Relaxed structures: Al0.0625Ga0.9375As0.5Sb0.5/In0.875Al0.125As on InP(001)

Each layer is strained to the substrate's lattice, and an alloy is one quasirandom cell.

A superlattice of the two layers (Al5As34Ga22In21Sb14), relaxed in r2SCAN:
96
Lattice="8.3226 0 0 0 8.3226 0 0 0 36.1969" pbc="T T T"
Ga 4.163 4.162 0.645
Ga 4.223 0.005 0.71
Al 8.233 0.027 0.677
Ga -0.001 4.118 0.676
As 6.233 0.034 2.133
Sb 2.077 0.021 2.205
Sb 2.098 4.137 2.221
Sb 6.227 4.146 2.212
Ga 6.242 6.379 3.588
Ga 6.172 1.961 3.679
Ga 2.08 6.245 3.73
Ga 2.186 2.072 3.811
As 4.217 2.034 5.191
Sb 8.299 2.046 5.224
Sb 4.206 6.271 5.21
Sb 8.278 6.282 5.222
Ga 4.275 4.045 6.611
Ga 4.173 0.1 6.72
Ga 8.199 4.161 6.728
Ga 0 0.006 6.834
As 2.118 0.039 8.132
As 6.213 0.03 8.133
Sb 2.11 4.141 8.117
As 6.2 4.129 8.136
Ga 6.15 6.248 9.447
Ga 6.232 2.071 9.536
Ga 2.191 6.357 9.538
Ga 2.085 1.984 9.624
As 8.287 2.029 10.943
As 4.19 2.05 10.936
As 4.202 6.286 10.933
Sb 8.3 6.275 10.967
Ga 4.166 4.166 12.226
Ga 0 4.035 12.34
Ga 4.263 0.012 12.355
Al 8.193 0.124 12.496
Sb 2.124 4.122 13.838
Sb 6.202 4.142 13.838
Sb 2.132 0.046 13.881
As 6.174 0.057 13.912
Ga 6.212 6.333 15.281
Ga 6.102 2.033 15.405
Ga 2.1 6.232 15.353
Ga 2.243 2.099 15.486
Sb 8.315 2.068 16.812
Sb 8.301 6.263 16.828
Sb 4.176 6.162 16.912
As 4.192 2.159 16.968
In 4.155 0.067 18.539
Al 4.178 4.069 18.525
In 0.01 0.015 18.62
In 8.3 4.151 18.589
As 2.193 4.126 20
As 6.121 4.133 20.027
As 2.104 0.024 20.142
As 6.222 0.013 20.119
In 2.115 6.203 21.611
In 6.206 6.214 21.616
In 2.096 2.113 21.694
In 6.226 2.096 21.664
As 8.32 6.224 23.149
As 8.303 2.09 23.233
As 4.161 6.233 23.21
As 4.181 2.083 23.262
In 4.187 4.18 24.793
In 8.293 4.189 24.774
In 4.183 8.298 24.788
In 8.294 8.288 24.772
As 2.075 4.163 26.29
As 2.083 8.319 26.313
As 6.244 4.266 26.391
As 6.231 8.216 26.412
In 2.104 2.094 27.855
In 6.22 2.095 27.854
In 2.101 6.227 27.861
Al 6.223 6.224 27.86
As 8.222 6.237 29.271
As 0.003 2.082 29.369
As 4.261 6.138 29.36
As 4.16 2.18 29.465
Al 4.17 4.189 30.877
In 8.315 4.187 30.884
In 4.181 8.291 30.87
In 8.301 8.294 30.869
As 2.182 4.195 32.338
As 6.139 4.175 32.338
As 2.076 8.294 32.4
As 6.244 8.311 32.444
In 2.104 2.089 33.913
In 6.217 2.113 33.93
In 2.083 6.237 33.986
In 6.24 6.211 33.968
As 4.163 2.071 35.528
As 8.318 2.082 35.483
As 4.173 6.257 35.548
As 8.311 6.228 35.566
